Relaxed point defects in ScLiCr2O8 (C2/m)

Each is one defect in a periodic cell, named by the atoms that it adds and removes. Nearby atoms may have rearranged, and its site needn't be the most stable one. Unless it was free, the lattice is the bulk crystal's, which may come from another functional.

One O vacancy (Cr16Li8O63Sc8, net moment 2 μB), relaxed in r2SCAN+U:
95
Lattice="0 -11.1386 0 8.3922 5.5693 -6.2643 8.5075 -16.7079 6.5629" pbc="T T T"
Sc 8.328 -5.569 -6.198
Sc 8.399 0 -6.222
O 8.128 -1.409 -4.672
O 8.128 1.409 -4.672
O 8.049 -6.973 -4.63
O 8.049 -4.166 -4.63
Cr 7.141 -2.763 -4.633
Cr 7.141 2.763 -4.633
O 6.228 -8.401 -3.339
O 6.228 -2.738 -3.339
O 10.548 -11.139 -3.229
Li 8.096 -5.569 -3.06
Li 8.408 0 -3.057
O 6.158 -5.569 -2.874
O 10.519 -8.268 -2.799
O 10.519 -2.871 -2.799
O 6.258 0 -2.823
Cr 9.629 -13.956 -1.488
Cr 5.405 -11.139 -1.49
Cr 9.629 -8.322 -1.488
Cr 5.344 -5.569 -1.511
Cr 13.89 -16.708 -1.352
O 8.701 -12.561 -1.445
Cr 13.852 -11.139 -1.356
O 4.447 -9.767 -1.42
O 8.701 -9.716 -1.445
O 8.665 -6.951 -1.435
O 4.404 -6.942 -1.439
O 4.404 -4.196 -1.439
O 8.665 -4.187 -1.435
O 4.447 -1.372 -1.42
O 12.928 -15.335 -1.33
O 12.904 -12.52 -1.338
O 12.904 -9.757 -1.338
O 12.928 -6.942 -1.33
O 10.604 -13.952 -0.174
O 6.417 -11.139 -0.203
O 2.184 -8.373 -0.219
O 10.604 -8.325 -0.174
O 6.38 -5.569 -0.241
O 2.184 -2.765 -0.219
O 14.84 -16.708 -0.024
O 14.782 -11.139 -0.012
Sc 4.258 -13.926 0.145
Sc 8.471 -11.139 0.119
Sc 4.258 -8.352 0.145
Sc 12.656 -13.923 0.218
Sc 12.656 -8.354 0.218
Sc 8.429 -5.569 0.153
O 6.338 -13.961 0.422
O 6.338 -8.316 0.422
O 2.057 -5.569 0.41
O 10.499 -16.708 0.48
O 10.525 -11.139 0.47
O 14.708 -19.474 0.592
O 14.708 -13.942 0.592
O 1.856 -11.139 0.786
Cr 3.273 -11.139 1.606
O 8.261 -18.108 1.703
O 4.002 -15.344 1.677
O 8.261 -15.308 1.703
Cr 7.31 -13.928 1.735
O 4.173 -12.591 1.69
O 8.252 -12.543 1.672
O 4.173 -9.686 1.69
O 8.252 -9.734 1.672
Cr 7.31 -8.349 1.735
O 4.002 -6.934 1.677
Cr 3.039 -5.569 1.72
O 12.419 -20.896 1.771
O 12.411 -18.087 1.766
Cr 11.462 -16.708 1.802
O 12.411 -15.329 1.766
O 12.419 -12.52 1.771
Cr 11.475 -11.139 1.802
O 10.572 -22.277 3.103
O 6.437 -19.49 3.055
O 10.574 -16.708 3.114
O 6.437 -13.926 3.055
Li 4.328 -19.507 3.27
Li 4.328 -13.909 3.27
Li 8.497 -22.277 3.355
Li 8.498 -16.708 3.386
Li 12.655 -25.075 3.461
Li 12.655 -19.48 3.461
O 6.39 -16.708 3.625
O 6.41 -11.139 3.618
O 10.586 -19.474 3.719
O 10.586 -13.942 3.719
Cr 9.71 -25.074 5.039
Cr 9.71 -19.48 5.039
O 8.762 -23.693 5.073
O 8.762 -20.861 5.073
O 8.756 -18.101 5.092
O 8.756 -15.314 5.092
